Relaxed crystal structures

KLiNiO2 (P4/nmm), relaxed in r2SCAN:
{"group": "P4/nmm", "origin": 2, "cell": {"a": 3.81, "c": 11.156}, "sites": [["Li", "2a", 0.75, 0.25, 0], ["O", "2c", 0.25, 0.25, 0.0605], ["Ni", "2c", 0.25, 0.25, 0.2128], ["O", "2c", 0.25, 0.25, 0.3637], ["K", "2c", 0.25, 0.25, 0.6111]]}

Cs3LiNi2O4 (I4/mmm), relaxed in r2SCAN:
{"group": "I4/mmm", "cell": {"a": 4.474, "c": 26.508}, "sites": [["Li", "2a", 0, 0, 0], ["Cs", "2b", 0, 0, 0.5], ["O", "4e", 0, 0, 0.0626], ["Ni", "4e", 0, 0, 0.1266], ["O", "4e", 0, 0, 0.1896], ["Cs", "4e", 0, 0, 0.3042]]}

Cs2NiO2 (R-3m), relaxed in r2SCAN:
{"group": "R-3m", "cell": {"a": 5.273, "c": 20.007}, "sites": [["Cs", "6c", 0, 0, 0.2347], ["Ni", "3a", 0, 0, 0], ["O", "6c", 0, 0, 0.084]]}

K2NiO2 (R-3m), relaxed in r2SCAN:
{"group": "R-3m", "cell": {"a": 4.688, "c": 18.964}, "sites": [["K", "6c", 0, 0, 0.2303], ["Ni", "3a", 0, 0, 0], ["O", "6c", 0, 0, 0.0886]]}

Cs2Ni2O3 (I4/mmm), relaxed in r2SCAN:
{"group": "I4/mmm", "cell": {"a": 4.541, "c": 19.458}, "sites": [["O", "2a", 0, 0, 0], ["Ni", "4e", 0, 0, 0.0868], ["O", "4e", 0, 0, 0.1722], ["Cs", "4e", 0, 0, 0.3268]]}

Rb2NiO2 (I4/mmm), relaxed in r2SCAN:
{"group": "I4/mmm", "cell": {"a": 4.154, "c": 13.084}, "sites": [["Ni", "2a", 0, 0, 0], ["O", "4e", 0, 0, 0.1287], ["Rb", "4e", 0, 0, 0.3478]]}
